Relaxed structures: P4/mmm TaRu(101) on Fm-3m KF(100)

5 cells of TaRu(101) on 5 of KF(100), with [11-1] along [001]; the film is strained by +4.5% and −3.6% in the plane and +0.0% along its normal. The learned potential PET-MAD placed the film on the substrate, for up to three pairs of terminations. DFT then relaxed up to 6 Å on each side of the interface, with the rest of the substrate held and the rest of the film rigid, and the same atoms of each slab alone.

The interface (35 F, 35 K, 30 Ru and 30 Ta atoms), relaxed in r2SCAN+rVV10:
130
Lattice="3.7311 3.7311 0 -11.1933 7.4622 0 0 0 44.8" pbc="T T F"
K 0 0 7.244
K -3.731 3.731 7.244
K 0 3.731 7.244
K -7.462 7.462 7.244
K -3.731 7.462 7.244
F -1.866 1.864 7.266
F 1.865 1.864 7.266
F -5.597 5.595 7.266
F -1.866 5.595 7.266
F -5.597 9.326 7.266
F 0.004 0.005 9.878
K -1.857 1.873 9.89
K 1.875 1.873 9.89
F -3.727 3.736 9.878
F 0.004 3.736 9.878
K -5.588 5.604 9.89
K -1.857 5.604 9.89
F -7.459 7.468 9.878
F -3.728 7.468 9.878
K -5.588 9.335 9.89
K 0 0 12.534
F -1.866 1.866 12.534
F 1.866 1.866 12.534
K -3.731 3.731 12.534
K 0 3.731 12.534
F -5.597 5.597 12.534
F -1.866 5.597 12.534
K -7.462 7.462 12.534
K -3.731 7.462 12.534
F -5.597 9.328 12.534
F 0 0 15.172
K -1.866 1.866 15.172
K 1.866 1.866 15.172
F -3.731 3.731 15.172
F 0 3.731 15.172
K -5.597 5.597 15.172
K -1.866 5.597 15.172
F -7.462 7.462 15.172
F -3.731 7.462 15.172
K -5.597 9.328 15.172
K 0 0 17.811
F -1.866 1.866 17.811
F 1.866 1.866 17.811
K -3.731 3.731 17.811
K 0 3.731 17.811
F -5.597 5.597 17.811
F -1.866 5.597 17.811
K -7.462 7.462 17.811
K -3.731 7.462 17.811
F -5.597 9.328 17.811
K -1.847 1.935 20.349
F -3.832 3.74 20.399
F 0.103 3.732 20.385
K -1.887 5.532 20.361
K 1.908 1.946 20.483
K -5.683 5.479 20.463
F -3.89 7.415 20.506
F -11.075 7.466 20.5
K -5.62 9.302 20.522
F -7.486 7.438 20.617
F -1.712 1.987 22.74
F -1.967 5.523 22.755
K 0.031 3.967 23.15
K -3.697 3.496 23.195
K 0.138 0.428 23.303
K -3.98 6.873 23.33
K -7.566 7.414 23.373
F 2.24 2.251 23.895
F -5.739 9.293 23.9
F -6.277 5.126 23.96
Ta 2.332 2.4 26.02
Ta -5.761 9.291 26.033
Ta -6.41 4.982 26.055
Ta -0.622 3.15 26.391
Ru 0.449 0.542 26.481
Ta -3.536 4.098 26.497
Ru 1.222 5.025 26.514
Ru -1.632 5.93 26.527
Ru -4.561 6.803 26.498
Ru -7.636 7.417 26.483
Ru 0.903 2.712 28.44
Ru -2.017 3.526 28.542
Ta -3.058 6.458 28.535
Ta -6.099 7.128 28.49
Ta -9.176 7.741 28.5
Ru -4.241 8.966 28.541
Ru -7.29 9.594 28.504
Ta -1.085 0.895 28.608
Ru -4.962 4.567 28.608
Ta -0.256 5.465 28.642
Ru 0.599 0.712 30.706
Ru -4.579 6.811 30.723
Ru -7.611 7.451 30.686
Ta 2.399 2.617 30.842
Ta -0.281 3.544 30.784
Ta -3.231 4.406 30.768
Ta -6.507 5.04 30.845
Ta -5.843 9.376 30.842
Ru -1.511 6.389 30.939
Ru -2.307 1.829 30.963
Ta -0.723 1.599 33.079
Ru 1.143 3.465 33.079
Ru -1.842 4.211 33.079
Ru -4.827 4.957 33.079
Ru -7.812 5.704 33.079
Ta 0.024 6.077 33.079
Ta -2.961 6.823 33.079
Ta -5.946 7.569 33.079
Ta -8.931 8.315 33.079
Ru -7.065 10.181 33.079
Ru 0.779 1.296 35.342
Ru -2.206 2.042 35.342
Ru -1.46 6.519 35.342
Ru -4.445 7.265 35.342
Ru -7.43 8.011 35.342
Ta 2.655 3.151 35.353
Ta -0.33 3.898 35.353
Ta -3.315 4.644 35.353
Ta -6.3 5.39 35.353
Ta -5.553 9.867 35.353
Ru 1.167 3.532 37.39
Ru -1.818 4.278 37.39
Ru -4.803 5.025 37.39
Ru -7.788 5.771 37.39
Ru -7.042 10.248 37.39
Ta -0.703 1.664 37.599
Ta 0.044 6.141 37.599
Ta -2.941 6.887 37.599
Ta -5.926 7.634 37.599
Ta -8.911 8.38 37.599

The strained slab of P4/mmm TaRu(101) alone (30 Ru and 30 Ta atoms), relaxed in r2SCAN+rVV10:
60
Lattice="3.7311 3.7311 0 -11.1933 7.4622 0 0 0 25.6" pbc="T T F"
Ta -0.517 3.285 7.123
Ta -3.54 3.962 7.116
Ta 2.487 2.569 7.178
Ta -6.531 4.67 7.154
Ta -5.75 9.233 7.232
Ru 0.626 0.702 7.376
Ru 1.351 5.137 7.36
Ru -1.69 5.799 7.366
Ru -4.666 6.528 7.385
Ru -7.576 7.338 7.389
Ru -5.02 4.224 9.305
Ru -4.227 8.733 9.349
Ta -0.851 1.081 9.395
Ru 1.002 2.931 9.426
Ru -2.013 3.608 9.391
Ta -0.17 5.486 9.409
Ta -9.017 7.818 9.399
Ta -3.26 6.162 9.501
Ta -6.178 6.931 9.509
Ru -7.176 9.683 9.466
Ru 0.688 0.773 11.592
Ru 1.391 5.173 11.572
Ru -1.585 5.916 11.587
Ta -5.425 9.588 11.642
Ta 2.483 2.732 11.733
Ta -3.526 4.099 11.732
Ta -6.203 5.024 11.666
Ta -0.574 3.363 11.757
Ru -4.487 7.037 11.838
Ru -7.424 7.824 11.817
Ta -0.659 1.582 13.964
Ru 1.206 3.448 13.964
Ru -1.779 4.194 13.964
Ru -4.764 4.94 13.964
Ru -7.748 5.686 13.964
Ta 0.087 6.059 13.964
Ta -2.898 6.806 13.964
Ta -5.883 7.552 13.964
Ta -8.868 8.298 13.964
Ru -7.002 10.164 13.964
Ru 0.842 1.278 16.227
Ru -2.143 2.025 16.227
Ta 2.718 3.134 16.238
Ta -0.267 3.881 16.238
Ta -3.252 4.627 16.238
Ta -6.236 5.373 16.238
Ru -1.397 6.502 16.227
Ru -4.382 7.248 16.227
Ru -7.367 7.994 16.227
Ta -5.49 9.85 16.238
Ru 1.23 3.515 18.275
Ru -1.755 4.261 18.275
Ru -4.74 5.008 18.275
Ru -7.725 5.754 18.275
Ru -6.979 10.231 18.275
Ta -0.639 1.647 18.484
Ta 0.107 6.124 18.484
Ta -2.878 6.87 18.484
Ta -5.863 7.617 18.484
Ta -8.848 8.363 18.484
